Relaxed structures: P63/mmc Mg(10-10) on P63/mmc MnTe(10-10)

7 cells of Mg(10-10) on 4 of MnTe(10-10), with [1-216] along [2-42-3]; the film is strained by −2.3% and −3.9% in the plane and +2.1% along its normal. The learned potential PET-MAD placed the film on the substrate, for up to three pairs of terminations. DFT then relaxed up to 6 Å on each side of the interface, with the rest of the substrate held and the rest of the film rigid, and the same atoms of each slab alone.

The interface (Mg70Mn56Te56), relaxed in r2SCAN+rVV10:
182
Lattice="8.2253 6.5714 0 -8.2253 6.5714 0 0 0 51.84" pbc="T T F"
Te -2.048 1.645 6.593
Te -6.161 8.217 6.593
Te -2.048 8.217 6.593
Te 2.064 8.217 6.593
Mn 0.005 0.162 7.99
Mn 0.006 3.128 7.992
Mn -4.107 6.733 7.99
Mn 0.005 6.733 7.99
Mn 4.118 6.733 7.99
Mn -4.106 9.7 7.992
Mn 0.007 9.7 7.992
Mn 4.119 9.7 7.992
Te -6.166 4.931 9.057
Te -2.053 4.931 9.057
Te 2.06 4.931 9.057
Te 6.172 4.931 9.057
Te 0 1.643 10.456
Te -4.113 8.214 10.456
Te 0 8.214 10.456
Te 4.112 8.214 10.456
Mn -2.058 3.305 11.614
Mn 2.054 3.305 11.614
Mn -6.17 6.56 11.616
Mn -2.057 6.56 11.616
Mn 2.055 6.56 11.616
Mn 6.168 6.56 11.616
Mn -2.059 9.876 11.614
Mn 2.054 9.876 11.614
Te -4.113 4.928 12.862
Te 0 4.928 12.862
Te 4.113 4.928 12.862
Te 0 11.5 12.862
Te -2.056 1.643 14.049
Te 2.056 1.643 14.049
Te -2.056 8.214 14.049
Te 2.056 8.214 14.049
Mn 0 0 15.236
Mn -4.113 3.286 15.236
Mn 0 3.286 15.236
Mn 4.113 3.286 15.236
Mn -4.113 6.571 15.236
Mn 0 6.571 15.236
Mn 4.113 6.571 15.236
Mn 0 9.857 15.236
Te -6.169 4.929 16.423
Te -2.056 4.928 16.423
Te 2.056 4.928 16.423
Te 6.169 4.928 16.423
Te 0 1.643 17.61
Te -4.113 8.214 17.61
Te 0 8.214 17.61
Te 4.113 8.214 17.61
Mn -2.056 3.286 18.798
Mn 2.056 3.286 18.798
Mn -6.169 6.571 18.798
Mn -2.056 6.571 18.798
Mn 2.056 6.571 18.798
Mn 6.169 6.571 18.798
Mn -2.056 9.857 18.798
Mn 2.056 9.857 18.798
Te -4.113 4.928 19.985
Te 0 4.928 19.985
Te 4.113 4.928 19.985
Te 0 11.5 19.985
Te -2.056 1.643 21.172
Te 2.056 1.643 21.172
Te -2.056 8.214 21.172
Te 2.056 8.214 21.172
Mn 0 0 22.359
Mn -4.113 3.286 22.359
Mn 0 3.286 22.359
Mn 4.113 3.286 22.359
Mn -4.113 6.571 22.359
Mn 0 6.571 22.359
Mn 4.113 6.571 22.359
Mn 0 9.857 22.359
Te -6.169 4.929 23.547
Te -2.056 4.928 23.547
Te 2.056 4.928 23.547
Te 6.169 4.928 23.547
Te 0 1.643 24.734
Te -4.113 8.214 24.734
Te 0 8.214 24.734
Te 4.113 8.214 24.734
Mn -2.059 3.264 25.942
Mn 2.096 3.288 25.935
Mn -6.118 6.574 25.935
Mn -2.098 6.573 25.936
Mn 2.059 6.596 25.941
Mn -2.109 9.858 25.933
Mn 6.156 6.604 25.954
Mn 2.07 9.826 25.953
Te -0.001 4.934 27.048
Te -4.105 4.845 27.114
Te 4.104 5.015 27.107
Te 0.001 11.501 27.056
Te 2.071 1.666 28.368
Te -2.077 8.204 28.366
Te 2.081 8.219 28.499
Te 6.148 8.218 28.5
Mn 4.055 3.448 29.342
Mn -4.061 6.423 29.343
Mn 8.154 6.531 29.345
Mn -0.053 3.398 29.386
Mn 0.044 6.483 29.386
Mn 0.072 9.9 29.35
Mn 4.111 9.667 30.129
Mn 4.115 6.802 30.16
Te -6.216 5.183 30.689
Te -2.011 11.259 30.679
Te 1.988 4.851 30.772
Te -1.987 5.032 30.78
Mg 4.146 8.243 32.803
Mg 0.64 3.48 32.981
Mg -0.561 6.428 32.951
Mg -6.43 7.236 32.996
Mg -1.722 9.242 32.989
Mg -5.226 4.413 33.203
Mg 5.3 5.501 33.203
Mg -1.108 1.224 34.047
Mg -2.303 4.006 33.956
Mg 2.38 5.906 33.961
Mg 1.18 8.684 34.046
Mg 3.557 3.058 34.095
Mg -3.482 6.852 34.09
Mg 0.036 11.525 34.187
Mg 0.036 4.958 35.772
Mg 1.22 2.14 35.909
Mg -5.835 5.903 35.899
Mg 4.728 6.854 35.889
Mg -1.148 7.771 35.904
Mg 3.571 9.628 35.884
Mg -2.318 10.578 35.899
Mg -1.707 2.626 36.915
Mg 2.964 4.498 36.911
Mg -2.891 5.412 36.909
Mg 7.673 6.371 36.941
Mg 1.781 7.285 36.915
Mg -4.076 8.24 36.94
Mg 0.625 10.11 36.941
Mg 0.623 3.549 38.737
Mg -5.252 4.487 38.737
Mg 5.323 5.426 38.737
Mg -0.552 6.365 38.737
Mg -6.427 7.304 38.737
Mg 4.148 8.242 38.737
Mg -1.727 9.181 38.737
Mg -1.139 1.199 39.724
Mg 3.561 3.077 39.724
Mg -2.314 4.016 39.724
Mg 2.386 5.893 39.724
Mg -3.489 6.832 39.724
Mg 1.211 8.71 39.724
Mg 0.036 11.526 39.724
Mg 1.212 2.143 41.534
Mg 0.037 4.959 41.534
Mg -5.838 5.898 41.534
Mg 4.737 6.837 41.534
Mg -1.138 7.776 41.534
Mg 3.562 9.653 41.534
Mg -2.313 10.592 41.534
Mg -1.728 2.61 42.496
Mg 2.973 4.487 42.496
Mg -2.903 5.426 42.496
Mg 7.673 6.365 42.496
Mg 1.798 7.304 42.496
Mg -4.078 8.242 42.496
Mg 0.622 10.12 42.496
Mg 0.624 3.548 44.357
Mg -5.251 4.487 44.357
Mg 5.324 5.426 44.357
Mg -0.551 6.364 44.357
Mg -6.426 7.303 44.357
Mg 4.149 8.242 44.357
Mg -1.726 9.181 44.357
Mg -1.138 1.2 45.258
Mg 3.562 3.078 45.258
Mg -2.313 4.017 45.258
Mg 2.387 5.894 45.258
Mg -3.488 6.833 45.258
Mg 1.212 8.711 45.258
Mg 0.037 11.527 45.258

The strained slab of P63/mmc Mg(10-10) alone (Mg70), relaxed in r2SCAN+rVV10:
70
Lattice="8.2253 6.5714 0 -8.2253 6.5714 0 0 0 25.6" pbc="T T F"
Mg 0.624 3.55 6.633
Mg -5.251 4.489 6.633
Mg 5.324 5.428 6.633
Mg -0.551 6.367 6.633
Mg -6.426 7.305 6.633
Mg 4.149 8.244 6.633
Mg -1.726 9.183 6.633
Mg -1.138 1.203 7.569
Mg 3.562 3.081 7.569
Mg -2.313 4.02 7.569
Mg 2.387 5.897 7.569
Mg -3.488 6.836 7.569
Mg 1.212 8.713 7.569
Mg 0.037 11.53 7.569
Mg 1.212 2.142 9.467
Mg 0.037 4.959 9.467
Mg -5.839 5.897 9.467
Mg 4.737 6.836 9.467
Mg -1.139 7.775 9.467
Mg 3.562 9.652 9.467
Mg -2.314 10.591 9.467
Mg -1.726 2.611 10.465
Mg 2.974 4.489 10.465
Mg -2.901 5.428 10.465
Mg 7.674 6.366 10.465
Mg 1.799 7.305 10.465
Mg -4.076 8.244 10.465
Mg 0.624 10.121 10.465
Mg 0.623 3.551 12.306
Mg -5.252 4.49 12.306
Mg 5.323 5.429 12.306
Mg -0.552 6.368 12.306
Mg -6.427 7.306 12.306
Mg 4.149 8.245 12.306
Mg -1.727 9.184 12.306
Mg -1.139 1.202 13.292
Mg 3.561 3.08 13.292
Mg -2.314 4.019 13.292
Mg 2.386 5.896 13.292
Mg -3.489 6.835 13.292
Mg 1.211 8.712 13.292
Mg 0.036 11.529 13.292
Mg 1.212 2.146 15.103
Mg 0.037 4.962 15.103
Mg -5.838 5.901 15.103
Mg 4.737 6.839 15.103
Mg -1.138 7.778 15.103
Mg 3.562 9.656 15.103
Mg -2.313 10.595 15.103
Mg -1.728 2.612 16.065
Mg 2.973 4.49 16.065
Mg -2.903 5.429 16.065
Mg 7.673 6.368 16.065
Mg 1.798 7.306 16.065
Mg -4.078 8.245 16.065
Mg 0.623 10.123 16.065
Mg 0.625 3.551 17.926
Mg -5.251 4.489 17.926
Mg 5.325 5.428 17.926
Mg -0.551 6.367 17.926
Mg -6.426 7.306 17.926
Mg 4.15 8.245 17.926
Mg -1.726 9.183 17.926
Mg -1.138 1.203 18.826
Mg 3.562 3.081 18.826
Mg -2.313 4.019 18.826
Mg 2.387 5.897 18.826
Mg -3.488 6.836 18.826
Mg 1.212 8.713 18.826
Mg 0.037 11.53 18.826
